Relaxed structures from a DFT study of Nb on Ru's site at the coherent twin boundary on (10-12) in Ru (P63/mmc)

They can include metastable forms and reference structures, such as a clean host or a free molecule. Learned potentials proposed many of the starting structures, and made any amorphous part.

A guest at one site (NbRu263), relaxed in r2SCAN:
264
Lattice="8.1128 -6.3332 0 8.1128 6.3332 0 0 0 34.8499" pbc="T T T"
Ru 2.703 -0.398 0.455
Ru 5.408 -0.398 0.456
Ru 8.114 -0.397 0.455
Ru 10.816 -0.397 0.455
Ru 13.521 -0.398 0.456
Ru 8.114 5.935 0.455
Ru 5.409 -4.147 0.973
Ru 8.114 -4.146 0.974
Ru 10.816 -4.146 0.974
Ru 5.409 2.186 0.973
Ru 8.112 2.185 0.975
Ru 10.817 2.185 0.975
Ru 4.055 -2.14 2.011
Ru 6.759 -2.139 2.009
Ru 9.465 -2.138 2.014
Ru 12.171 -2.139 2.009
Ru 6.762 4.193 2.011
Ru 9.465 4.194 2.009
Ru 6.762 0.456 2.55
Ru 12.168 0.456 2.55
Ru 1.352 0.458 2.556
Ru 4.056 0.453 2.553
Ru 9.465 0.455 2.557
Ru 14.874 0.453 2.553
Ru 5.409 -3.862 3.602
Ru 8.114 -3.859 3.61
Ru 10.816 -3.859 3.61
Ru 5.408 2.471 3.602
Ru 8.114 2.472 3.61
Ru 10.816 2.472 3.61
Ru 2.704 -1.269 4.102
Ru 5.408 -1.272 4.101
Ru 8.118 -1.272 4.098
Ru 10.812 -1.272 4.098
Ru 13.522 -1.272 4.101
Ru 8.113 5.064 4.102
Ru 1.352 0.72 5.182
Ru 4.054 0.718 5.184
Ru 6.761 0.719 5.183
Ru 9.465 0.708 5.204
Ru 12.169 0.719 5.183
Ru 14.876 0.718 5.184
Ru 4.059 -3.034 5.703
Ru 6.761 -3.042 5.704
Ru 9.465 -3.026 5.726
Ru 12.169 -3.042 5.704
Ru 6.758 3.299 5.703
Ru 9.465 3.296 5.717
Ru 2.702 -1.035 6.685
Ru 5.4 -1.044 6.676
Ru 8.083 -1.038 6.684
Ru 10.847 -1.038 6.684
Ru 13.53 -1.044 6.676
Ru 8.115 5.298 6.685
Ru 8.115 -4.65 7.32
Ru 2.702 1.683 7.32
Ru 5.406 1.708 7.33
Ru 8.093 1.719 7.322
Ru 10.837 1.719 7.322
Ru 13.524 1.708 7.33
Ru 9.465 -2.802 8.64
Ru 4.065 -2.733 8.64
Ru 6.774 -2.737 8.64
Ru 12.156 -2.737 8.64
Ru 1.352 -0.167 8.64
Ru 4.058 -0.154 8.64
Ru 6.676 -0.15 8.64
Nb 9.465 -0.164 8.64
Ru 12.254 -0.15 8.64
Ru 14.872 -0.154 8.64
Ru 6.752 3.6 8.64
Ru 9.465 3.574 8.64
Ru 5.406 1.708 9.949
Ru 13.524 1.708 9.949
Ru 8.115 -4.65 9.96
Ru 2.702 1.683 9.96
Ru 8.093 1.719 9.957
Ru 10.837 1.719 9.957
Ru 2.702 -1.035 10.595
Ru 5.4 -1.044 10.604
Ru 8.083 -1.038 10.595
Ru 10.847 -1.038 10.595
Ru 13.53 -1.044 10.604
Ru 8.115 5.298 10.595
Ru 4.059 -3.034 11.576
Ru 6.761 -3.042 11.576
Ru 9.465 -3.026 11.554
Ru 12.169 -3.042 11.576
Ru 6.758 3.299 11.576
Ru 9.465 3.296 11.562
Ru 1.352 0.72 12.097
Ru 4.054 0.718 12.095
Ru 6.761 0.719 12.097
Ru 9.465 0.708 12.075
Ru 12.169 0.719 12.097
Ru 14.876 0.718 12.095
Ru 2.704 -1.269 13.178
Ru 5.408 -1.272 13.178
Ru 8.118 -1.272 13.181
Ru 10.812 -1.272 13.181
Ru 13.522 -1.272 13.178
Ru 8.113 5.064 13.178
Ru 5.409 -3.862 13.677
Ru 8.114 -3.859 13.669
Ru 10.816 -3.859 13.669
Ru 5.408 2.471 13.677
Ru 8.114 2.472 13.67
Ru 10.816 2.472 13.67
Ru 1.352 0.458 14.723
Ru 4.056 0.453 14.726
Ru 6.762 0.456 14.729
Ru 9.465 0.455 14.722
Ru 12.168 0.456 14.729
Ru 14.874 0.453 14.726
Ru 4.055 -2.14 15.268
Ru 6.759 -2.139 15.27
Ru 9.465 -2.138 15.265
Ru 12.171 -2.139 15.27
Ru 6.762 4.193 15.268
Ru 9.465 4.194 15.27
Ru 5.409 -4.147 16.306
Ru 8.114 -4.146 16.305
Ru 10.816 -4.146 16.305
Ru 5.409 2.186 16.306
Ru 8.112 2.185 16.305
Ru 10.817 2.185 16.305
Ru 2.703 -0.398 16.824
Ru 5.408 -0.398 16.823
Ru 8.114 -0.397 16.824
Ru 10.816 -0.397 16.824
Ru 13.521 -0.398 16.823
Ru 8.114 5.935 16.824
Ru 4.056 -2.418 17.891
Ru 6.761 -2.417 17.89
Ru 9.465 -2.418 17.889
Ru 12.169 -2.417 17.89
Ru 6.761 3.915 17.891
Ru 9.465 3.915 17.891
Ru 6.761 -5.002 18.409
Ru 9.465 -5.003 18.409
Ru 4.056 1.332 18.409
Ru 6.761 1.331 18.409
Ru 9.465 1.332 18.41
Ru 12.169 1.331 18.409
Ru 2.705 -0.677 19.447
Ru 5.409 -0.676 19.446
Ru 8.112 -0.676 19.446
Ru 10.818 -0.676 19.446
Ru 13.521 -0.676 19.446
Ru 8.113 5.656 19.447
Ru 5.409 -3.27 19.986
Ru 8.113 -3.27 19.986
Ru 10.817 -3.27 19.986
Ru 5.408 3.063 19.986
Ru 8.113 3.064 19.986
Ru 10.817 3.064 19.986
Ru 1.352 1.044 21.045
Ru 4.056 1.045 21.043
Ru 6.761 1.045 21.043
Ru 9.465 1.044 21.044
Ru 12.169 1.045 21.043
Ru 14.873 1.045 21.043
Ru 4.057 -1.544 21.538
Ru 6.761 -1.544 21.538
Ru 9.465 -1.545 21.537
Ru 12.169 -1.544 21.538
Ru 6.761 4.789 21.538
Ru 9.465 4.789 21.537
Ru 5.408 -3.534 22.616
Ru 8.113 -3.534 22.615
Ru 10.817 -3.534 22.615
Ru 5.409 2.799 22.616
Ru 8.113 2.799 22.615
Ru 10.817 2.799 22.615
Ru 8.112 -6.115 23.148
Ru 2.705 0.218 23.148
Ru 5.408 0.218 23.147
Ru 8.113 0.218 23.148
Ru 10.817 0.218 23.148
Ru 13.522 0.218 23.147
Ru 4.056 -1.78 24.115
Ru 6.761 -1.779 24.115
Ru 9.465 -1.78 24.115
Ru 12.169 -1.779 24.115
Ru 6.761 4.553 24.115
Ru 9.465 4.554 24.115
Ru 6.761 -4.509 24.756
Ru 9.465 -4.508 24.755
Ru 4.056 1.824 24.756
Ru 6.761 1.824 24.756
Ru 9.465 1.824 24.756
Ru 12.169 1.824 24.756
Ru 5.408 -2.657 26.065
Ru 8.113 -2.657 26.065
Ru 10.817 -2.657 26.065
Ru 2.704 -0.068 26.065
Ru 5.408 -0.068 26.065
Ru 8.113 -0.067 26.065
Ru 10.817 -0.067 26.065
Ru 13.522 -0.068 26.065
Ru 5.409 3.676 26.065
Ru 8.113 3.676 26.065
Ru 10.817 3.676 26.065
Ru 8.113 6.265 26.065
Ru 6.761 -4.509 27.373
Ru 9.465 -4.508 27.374
Ru 4.056 1.824 27.373
Ru 6.761 1.824 27.373
Ru 9.465 1.824 27.374
Ru 12.169 1.824 27.373
Ru 4.056 -1.78 28.014
Ru 6.761 -1.779 28.014
Ru 9.465 -1.78 28.014
Ru 12.169 -1.779 28.014
Ru 6.761 4.553 28.014
Ru 9.465 4.554 28.014
Ru 8.112 -6.115 28.982
Ru 2.705 0.218 28.982
Ru 5.408 0.218 28.982
Ru 8.113 0.218 28.981
Ru 10.817 0.218 28.981
Ru 13.522 0.218 28.982
Ru 5.408 -3.534 29.513
Ru 8.113 -3.534 29.514
Ru 10.817 -3.534 29.514
Ru 5.409 2.799 29.513
Ru 8.113 2.799 29.514
Ru 10.817 2.799 29.514
Ru 4.057 -1.544 30.591
Ru 6.761 -1.544 30.591
Ru 9.465 -1.545 30.592
Ru 12.169 -1.544 30.591
Ru 6.761 4.789 30.591
Ru 9.465 4.789 30.592
Ru 1.352 1.044 31.085
Ru 4.056 1.045 31.086
Ru 6.761 1.045 31.086
Ru 9.465 1.044 31.085
Ru 12.169 1.045 31.086
Ru 14.873 1.045 31.086
Ru 5.409 -3.27 32.143
Ru 8.113 -3.27 32.143
Ru 10.817 -3.27 32.143
Ru 5.408 3.063 32.143
Ru 8.113 3.064 32.143
Ru 10.817 3.064 32.143
Ru 2.705 -0.677 32.682
Ru 5.409 -0.676 32.683
Ru 8.112 -0.676 32.683
Ru 10.818 -0.676 32.683
Ru 13.521 -0.676 32.683
Ru 8.113 5.656 32.682
Ru 6.761 -5.002 33.72
Ru 9.465 -5.003 33.72
Ru 4.056 1.332 33.72
Ru 6.761 1.331 33.72
Ru 9.465 1.332 33.72
Ru 12.169 1.331 33.72
Ru 4.056 -2.418 34.238
Ru 6.761 -2.417 34.239
Ru 9.465 -2.418 34.24
Ru 12.169 -2.417 34.239
Ru 6.761 3.915 34.238
Ru 9.465 3.915 34.238

A guest at one site (NbRu263), relaxed in r2SCAN:
264
Lattice="8.1128 -6.3332 0 8.1128 6.3332 0 0 0 34.8499" pbc="T T T"
Ru 2.705 -0.399 0.455
Ru 5.408 -0.397 0.457
Ru 8.112 -0.397 0.457
Ru 10.818 -0.397 0.457
Ru 13.522 -0.397 0.457
Ru 8.112 5.934 0.455
Ru 5.409 -4.146 0.976
Ru 8.112 -4.148 0.973
Ru 10.818 -4.148 0.973
Ru 5.408 2.187 0.976
Ru 8.114 2.186 0.974
Ru 10.816 2.186 0.974
Ru 4.056 -2.139 2.012
Ru 6.761 -2.137 2.011
Ru 9.465 -2.142 2.013
Ru 12.169 -2.137 2.011
Ru 6.761 4.194 2.012
Ru 9.465 4.198 2.014
Ru 1.352 0.456 2.555
Ru 4.057 0.454 2.556
Ru 6.76 0.456 2.552
Ru 9.465 0.454 2.555
Ru 12.17 0.456 2.552
Ru 14.873 0.454 2.556
Ru 5.407 -3.861 3.612
Ru 8.108 -3.862 3.602
Ru 10.822 -3.862 3.602
Ru 5.41 2.472 3.612
Ru 8.112 2.474 3.609
Ru 10.818 2.474 3.609
Ru 2.705 -1.27 4.104
Ru 5.412 -1.272 4.105
Ru 8.112 -1.269 4.105
Ru 10.818 -1.269 4.105
Ru 13.518 -1.272 4.105
Ru 8.112 5.063 4.104
Ru 1.352 0.73 5.19
Ru 4.06 0.717 5.174
Ru 6.758 0.726 5.179
Ru 9.465 0.72 5.184
Ru 12.172 0.726 5.179
Ru 14.87 0.717 5.174
Ru 4.059 -3.032 5.717
Ru 6.766 -3.035 5.719
Ru 9.465 -3.028 5.702
Ru 12.164 -3.035 5.719
Ru 6.758 3.301 5.717
Ru 9.465 3.303 5.713
Ru 2.703 -1.043 6.687
Ru 5.415 -1.039 6.687
Ru 8.103 -1.024 6.682
Ru 10.827 -1.024 6.682
Ru 13.515 -1.039 6.687
Ru 8.115 5.29 6.687
Ru 8.093 -4.692 7.286
Ru 2.724 1.641 7.286
Ru 5.405 1.692 7.327
Ru 8.116 1.708 7.325
Ru 10.814 1.708 7.325
Ru 13.525 1.692 7.327
Ru 4.051 -2.751 8.64
Ru 6.766 -2.731 8.64
Nb 9.465 -2.733 8.64
Ru 12.164 -2.731 8.64
Ru 1.352 -0.155 8.64
Ru 4.06 -0.173 8.64
Ru 14.87 -0.173 8.64
Ru 6.769 -0.144 8.64
Ru 9.465 -0.137 8.64
Ru 12.161 -0.144 8.64
Ru 6.766 3.582 8.64
Ru 9.465 3.59 8.64
Ru 8.093 -4.692 9.993
Ru 2.724 1.641 9.993
Ru 5.405 1.692 9.952
Ru 8.116 1.708 9.955
Ru 10.814 1.708 9.955
Ru 13.525 1.692 9.952
Ru 2.703 -1.043 10.592
Ru 5.415 -1.039 10.592
Ru 8.103 -1.024 10.597
Ru 10.827 -1.024 10.597
Ru 13.515 -1.039 10.592
Ru 8.115 5.29 10.592
Ru 4.059 -3.032 11.562
Ru 6.766 -3.035 11.56
Ru 9.465 -3.028 11.577
Ru 12.164 -3.035 11.56
Ru 6.758 3.301 11.562
Ru 9.465 3.303 11.566
Ru 1.352 0.73 12.09
Ru 4.06 0.717 12.105
Ru 6.758 0.726 12.1
Ru 9.465 0.72 12.095
Ru 12.172 0.726 12.1
Ru 14.87 0.717 12.105
Ru 2.705 -1.27 13.175
Ru 5.412 -1.272 13.174
Ru 8.112 -1.269 13.174
Ru 10.818 -1.269 13.174
Ru 13.518 -1.272 13.174
Ru 8.112 5.063 13.175
Ru 5.407 -3.861 13.667
Ru 8.108 -3.862 13.677
Ru 10.822 -3.862 13.677
Ru 5.41 2.472 13.667
Ru 8.112 2.474 13.67
Ru 10.818 2.474 13.67
Ru 1.352 0.456 14.725
Ru 4.057 0.454 14.723
Ru 6.76 0.456 14.727
Ru 9.465 0.454 14.724
Ru 12.17 0.456 14.727
Ru 14.873 0.454 14.723
Ru 4.056 -2.139 15.267
Ru 6.761 -2.137 15.268
Ru 9.465 -2.142 15.266
Ru 12.169 -2.137 15.268
Ru 6.761 4.194 15.267
Ru 9.465 4.198 15.265
Ru 5.409 -4.146 16.304
Ru 8.112 -4.148 16.306
Ru 10.818 -4.148 16.306
Ru 5.408 2.187 16.304
Ru 8.114 2.186 16.305
Ru 10.816 2.186 16.305
Ru 2.705 -0.399 16.824
Ru 5.408 -0.397 16.823
Ru 8.112 -0.397 16.822
Ru 10.818 -0.397 16.822
Ru 13.522 -0.397 16.823
Ru 8.112 5.934 16.824
Ru 4.056 -2.417 17.889
Ru 6.761 -2.418 17.89
Ru 9.465 -2.418 17.889
Ru 12.169 -2.418 17.89
Ru 6.761 3.916 17.889
Ru 9.465 3.915 17.89
Ru 6.761 -5.001 18.409
Ru 9.465 -5.002 18.409
Ru 4.057 1.332 18.409
Ru 6.761 1.332 18.408
Ru 9.465 1.333 18.408
Ru 12.169 1.332 18.408
Ru 2.705 -0.677 19.446
Ru 5.408 -0.677 19.446
Ru 8.113 -0.676 19.446
Ru 10.817 -0.676 19.446
Ru 13.522 -0.677 19.446
Ru 8.113 5.656 19.446
Ru 5.409 -3.27 19.986
Ru 8.113 -3.27 19.986
Ru 10.817 -3.27 19.986
Ru 5.408 3.063 19.986
Ru 8.113 3.063 19.986
Ru 10.817 3.063 19.986
Ru 1.352 1.045 21.043
Ru 4.056 1.045 21.043
Ru 6.761 1.045 21.042
Ru 9.465 1.045 21.043
Ru 12.169 1.045 21.042
Ru 14.874 1.045 21.043
Ru 4.057 -1.544 21.537
Ru 6.761 -1.544 21.538
Ru 9.465 -1.544 21.537
Ru 12.169 -1.544 21.538
Ru 6.761 4.789 21.537
Ru 9.465 4.789 21.537
Ru 5.408 -3.534 22.616
Ru 8.113 -3.534 22.615
Ru 10.817 -3.534 22.615
Ru 5.409 2.799 22.616
Ru 8.113 2.799 22.615
Ru 10.817 2.799 22.615
Ru 8.113 -6.115 23.147
Ru 2.704 0.218 23.147
Ru 5.408 0.218 23.147
Ru 8.113 0.218 23.147
Ru 10.817 0.218 23.147
Ru 13.522 0.218 23.147
Ru 4.056 -1.78 24.115
Ru 6.761 -1.779 24.115
Ru 9.465 -1.779 24.115
Ru 12.169 -1.779 24.115
Ru 6.761 4.554 24.115
Ru 9.465 4.554 24.115
Ru 6.761 -4.509 24.756
Ru 9.465 -4.508 24.755
Ru 4.056 1.824 24.756
Ru 6.761 1.824 24.755
Ru 9.465 1.824 24.755
Ru 12.169 1.824 24.755
Ru 5.409 -2.657 26.065
Ru 8.113 -2.656 26.065
Ru 10.817 -2.656 26.065
Ru 2.704 -0.068 26.065
Ru 5.409 -0.068 26.065
Ru 8.113 -0.067 26.065
Ru 10.817 -0.067 26.065
Ru 13.521 -0.068 26.065
Ru 5.408 3.676 26.065
Ru 8.113 3.676 26.065
Ru 10.817 3.676 26.065
Ru 8.113 6.266 26.065
Ru 6.761 -4.509 27.374
Ru 9.465 -4.508 27.374
Ru 4.056 1.824 27.374
Ru 6.761 1.824 27.374
Ru 9.465 1.824 27.374
Ru 12.169 1.824 27.374
Ru 4.056 -1.78 28.014
Ru 6.761 -1.779 28.014
Ru 9.465 -1.779 28.014
Ru 12.169 -1.779 28.014
Ru 6.761 4.554 28.014
Ru 9.465 4.554 28.014
Ru 8.113 -6.115 28.982
Ru 2.704 0.218 28.982
Ru 5.408 0.218 28.982
Ru 8.113 0.218 28.982
Ru 10.817 0.218 28.982
Ru 13.522 0.218 28.982
Ru 5.408 -3.534 29.513
Ru 8.113 -3.534 29.514
Ru 10.817 -3.534 29.514
Ru 5.409 2.799 29.513
Ru 8.113 2.799 29.514
Ru 10.817 2.799 29.514
Ru 4.057 -1.544 30.592
Ru 6.761 -1.544 30.592
Ru 9.465 -1.544 30.592
Ru 12.169 -1.544 30.592
Ru 6.761 4.789 30.592
Ru 9.465 4.789 30.592
Ru 1.352 1.045 31.086
Ru 4.056 1.045 31.086
Ru 6.761 1.045 31.087
Ru 9.465 1.045 31.086
Ru 12.169 1.045 31.087
Ru 14.874 1.045 31.086
Ru 5.409 -3.27 32.143
Ru 8.113 -3.27 32.143
Ru 10.817 -3.27 32.143
Ru 5.408 3.063 32.143
Ru 8.113 3.063 32.143
Ru 10.817 3.063 32.143
Ru 2.705 -0.677 32.683
Ru 5.408 -0.677 32.683
Ru 8.113 -0.676 32.684
Ru 10.817 -0.676 32.684
Ru 13.522 -0.677 32.683
Ru 8.113 5.656 32.683
Ru 6.761 -5.001 33.72
Ru 9.465 -5.002 33.72
Ru 4.057 1.332 33.72
Ru 6.761 1.332 33.721
Ru 9.465 1.333 33.721
Ru 12.169 1.332 33.721
Ru 4.056 -2.417 34.24
Ru 6.761 -2.418 34.239
Ru 9.465 -2.418 34.24
Ru 12.169 -2.418 34.239
Ru 6.761 3.916 34.24
Ru 9.465 3.915 34.239

A guest at one site (NbRu263), relaxed in r2SCAN:
264
Lattice="8.1128 -6.3332 0 8.1128 6.3332 0 0 0 34.8499" pbc="T T T"
Ru 2.706 -0.403 0.45
Ru 5.409 -0.405 0.453
Ru 8.113 -0.403 0.453
Ru 10.817 -0.405 0.453
Ru 13.52 -0.403 0.45
Ru 8.113 5.929 0.454
Ru 5.409 -4.151 0.966
Ru 8.113 -4.153 0.973
Ru 10.817 -4.151 0.966
Ru 5.408 2.177 0.972
Ru 8.113 2.183 0.975
Ru 10.817 2.177 0.972
Ru 4.056 -2.148 2.003
Ru 6.76 -2.144 2.011
Ru 9.465 -2.144 2.011
Ru 12.17 -2.148 2.003
Ru 6.762 4.188 2.01
Ru 9.464 4.188 2.01
Ru 1.349 0.446 2.543
Ru 6.759 0.45 2.55
Ru 9.467 0.45 2.55
Ru 14.877 0.446 2.543
Ru 4.061 0.443 2.554
Ru 12.165 0.443 2.554
Ru 5.403 -3.871 3.596
Ru 8.113 -3.87 3.607
Ru 10.823 -3.871 3.596
Ru 5.41 2.467 3.611
Ru 8.113 2.465 3.605
Ru 10.816 2.467 3.611
Ru 2.707 -1.286 4.095
Ru 5.403 -1.272 4.1
Ru 8.113 -1.279 4.109
Ru 10.823 -1.272 4.1
Ru 13.519 -1.286 4.095
Ru 8.113 5.061 4.116
Ru 1.364 0.701 5.168
Ru 4.057 0.71 5.185
Ru 6.764 0.706 5.188
Ru 9.461 0.706 5.188
Ru 12.169 0.71 5.185
Ru 14.862 0.701 5.168
Ru 4.057 -3.038 5.712
Ru 6.737 -3.027 5.679
Ru 9.489 -3.027 5.679
Ru 12.168 -3.038 5.712
Ru 6.761 3.287 5.705
Ru 9.465 3.287 5.705
Ru 8.113 -1.064 6.693
Ru 2.703 -1.038 6.679
Ru 5.411 -1.038 6.697
Ru 10.815 -1.038 6.697
Ru 13.523 -1.038 6.679
Ru 8.113 5.267 6.694
Nb 8.113 -4.569 7.326
Ru 2.748 1.694 7.338
Ru 5.411 1.692 7.33
Ru 8.113 1.704 7.335
Ru 10.815 1.692 7.33
Ru 13.478 1.694 7.338
Ru 4.039 -2.757 8.642
Ru 12.187 -2.757 8.642
Ru 1.378 -0.158 8.636
Ru 4.04 -0.167 8.645
Ru 12.186 -0.167 8.645
Ru 14.848 -0.158 8.636
Ru 6.781 -0.146 8.638
Ru 9.445 -0.146 8.638
Ru 6.726 -2.715 8.725
Ru 9.5 -2.715 8.725
Ru 6.767 3.578 8.652
Ru 9.458 3.578 8.652
Ru 8.113 -4.664 10.002
Ru 2.704 1.697 9.952
Ru 5.409 1.691 9.96
Ru 8.113 1.699 9.957
Ru 10.816 1.691 9.96
Ru 13.522 1.697 9.952
Ru 2.705 -1.028 10.61
Ru 5.413 -1.015 10.598
Ru 8.113 -1.034 10.597
Ru 10.812 -1.015 10.598
Ru 13.521 -1.028 10.61
Ru 8.113 5.325 10.584
Ru 4.058 -3.025 11.565
Ru 6.755 -3.023 11.565
Ru 9.471 -3.023 11.565
Ru 12.168 -3.025 11.565
Ru 6.764 3.311 11.559
Ru 9.461 3.311 11.559
Ru 1.36 0.72 12.11
Ru 4.058 0.727 12.096
Ru 6.76 0.73 12.102
Ru 9.466 0.73 12.102
Ru 12.168 0.727 12.096
Ru 14.866 0.72 12.11
Ru 2.705 -1.262 13.176
Ru 5.409 -1.262 13.177
Ru 8.113 -1.265 13.173
Ru 10.817 -1.262 13.177
Ru 13.52 -1.262 13.176
Ru 8.113 5.064 13.177
Ru 8.113 -3.856 13.674
Ru 5.407 -3.85 13.673
Ru 10.819 -3.85 13.673
Ru 5.41 2.48 13.668
Ru 8.113 2.485 13.666
Ru 10.816 2.48 13.668
Ru 1.353 0.461 14.731
Ru 4.057 0.46 14.729
Ru 6.762 0.461 14.728
Ru 9.464 0.461 14.728
Ru 12.169 0.46 14.729
Ru 14.873 0.461 14.731
Ru 4.057 -2.133 15.268
Ru 6.761 -2.134 15.267
Ru 9.464 -2.134 15.267
Ru 12.169 -2.133 15.268
Ru 6.761 4.2 15.269
Ru 9.465 4.2 15.269
Ru 5.409 -4.141 16.306
Ru 8.113 -4.141 16.305
Ru 10.817 -4.141 16.306
Ru 5.409 2.194 16.303
Ru 8.113 2.19 16.306
Ru 10.817 2.194 16.303
Ru 2.704 -0.391 16.824
Ru 5.408 -0.392 16.825
Ru 8.113 -0.391 16.823
Ru 10.817 -0.392 16.825
Ru 13.521 -0.391 16.824
Ru 8.113 5.94 16.826
Ru 4.056 -2.413 17.89
Ru 6.761 -2.413 17.889
Ru 9.465 -2.413 17.889
Ru 12.17 -2.413 17.89
Ru 6.76 3.92 17.89
Ru 9.465 3.92 17.89
Ru 6.761 -4.998 18.409
Ru 9.465 -4.998 18.409
Ru 4.057 1.335 18.409
Ru 6.76 1.335 18.409
Ru 9.465 1.335 18.409
Ru 12.169 1.335 18.409
Ru 2.704 -0.673 19.446
Ru 5.409 -0.672 19.445
Ru 8.113 -0.673 19.446
Ru 10.817 -0.672 19.445
Ru 13.522 -0.673 19.446
Ru 8.113 5.66 19.446
Ru 5.409 -3.266 19.986
Ru 8.113 -3.266 19.985
Ru 10.817 -3.266 19.986
Ru 5.408 3.067 19.985
Ru 8.113 3.067 19.986
Ru 10.817 3.067 19.985
Ru 1.352 1.048 21.043
Ru 4.056 1.048 21.043
Ru 6.76 1.048 21.043
Ru 9.465 1.048 21.043
Ru 12.169 1.048 21.043
Ru 14.873 1.048 21.043
Ru 4.057 -1.542 21.537
Ru 6.761 -1.541 21.537
Ru 9.465 -1.541 21.537
Ru 12.169 -1.542 21.537
Ru 6.761 4.791 21.537
Ru 9.465 4.791 21.537
Ru 5.409 -3.532 22.615
Ru 8.113 -3.532 22.615
Ru 10.817 -3.532 22.615
Ru 5.409 2.801 22.615
Ru 8.113 2.801 22.615
Ru 10.817 2.801 22.615
Ru 8.113 -6.113 23.145
Ru 2.704 0.22 23.146
Ru 5.409 0.22 23.145
Ru 8.113 0.219 23.146
Ru 10.817 0.22 23.145
Ru 13.521 0.22 23.146
Ru 4.056 -1.778 24.115
Ru 6.761 -1.778 24.115
Ru 9.465 -1.778 24.115
Ru 12.169 -1.778 24.115
Ru 6.76 4.556 24.115
Ru 9.465 4.556 24.115
Ru 6.761 -4.509 24.755
Ru 9.465 -4.509 24.755
Ru 4.056 1.824 24.755
Ru 6.761 1.824 24.755
Ru 9.465 1.824 24.755
Ru 12.169 1.824 24.755
Ru 5.409 -2.658 26.063
Ru 8.113 -2.658 26.063
Ru 10.817 -2.658 26.063
Ru 2.704 -0.069 26.063
Ru 5.409 -0.069 26.064
Ru 8.113 -0.068 26.062
Ru 10.817 -0.069 26.064
Ru 13.521 -0.069 26.063
Ru 5.409 3.675 26.063
Ru 8.113 3.676 26.063
Ru 10.817 3.675 26.063
Ru 8.113 6.265 26.064
Ru 6.761 -4.51 27.372
Ru 9.465 -4.51 27.372
Ru 4.056 1.823 27.372
Ru 6.761 1.823 27.372
Ru 9.465 1.823 27.372
Ru 12.169 1.823 27.372
Ru 4.056 -1.782 28.012
Ru 6.761 -1.783 28.012
Ru 9.465 -1.783 28.012
Ru 12.169 -1.782 28.012
Ru 6.76 4.551 28.012
Ru 9.465 4.551 28.012
Ru 8.113 -6.119 28.979
Ru 2.704 0.215 28.98
Ru 5.408 0.215 28.979
Ru 8.113 0.215 28.98
Ru 10.817 0.215 28.979
Ru 13.521 0.215 28.98
Ru 5.409 -3.538 29.512
Ru 8.113 -3.538 29.512
Ru 10.817 -3.538 29.512
Ru 5.409 2.795 29.512
Ru 8.113 2.795 29.511
Ru 10.817 2.795 29.512
Ru 4.056 -1.548 30.589
Ru 6.761 -1.548 30.59
Ru 9.464 -1.548 30.59
Ru 12.169 -1.548 30.589
Ru 6.761 4.785 30.589
Ru 9.465 4.785 30.589
Ru 1.352 1.04 31.083
Ru 4.057 1.04 31.083
Ru 6.76 1.04 31.083
Ru 9.465 1.04 31.083
Ru 12.169 1.04 31.083
Ru 14.873 1.04 31.083
Ru 5.408 -3.274 32.141
Ru 8.113 -3.274 32.14
Ru 10.817 -3.274 32.141
Ru 5.409 3.059 32.14
Ru 8.113 3.058 32.142
Ru 10.817 3.059 32.14
Ru 2.703 -0.681 32.68
Ru 5.409 -0.682 32.68
Ru 8.113 -0.681 32.682
Ru 10.816 -0.682 32.68
Ru 13.522 -0.681 32.68
Ru 8.113 5.651 32.681
Ru 6.761 -5.007 33.717
Ru 9.464 -5.007 33.717
Ru 4.057 1.325 33.717
Ru 6.761 1.326 33.718
Ru 9.464 1.326 33.718
Ru 12.169 1.325 33.717
Ru 4.056 -2.425 34.236
Ru 6.761 -2.424 34.237
Ru 9.465 -2.424 34.237
Ru 12.17 -2.425 34.236
Ru 6.761 3.909 34.236
Ru 9.465 3.909 34.236
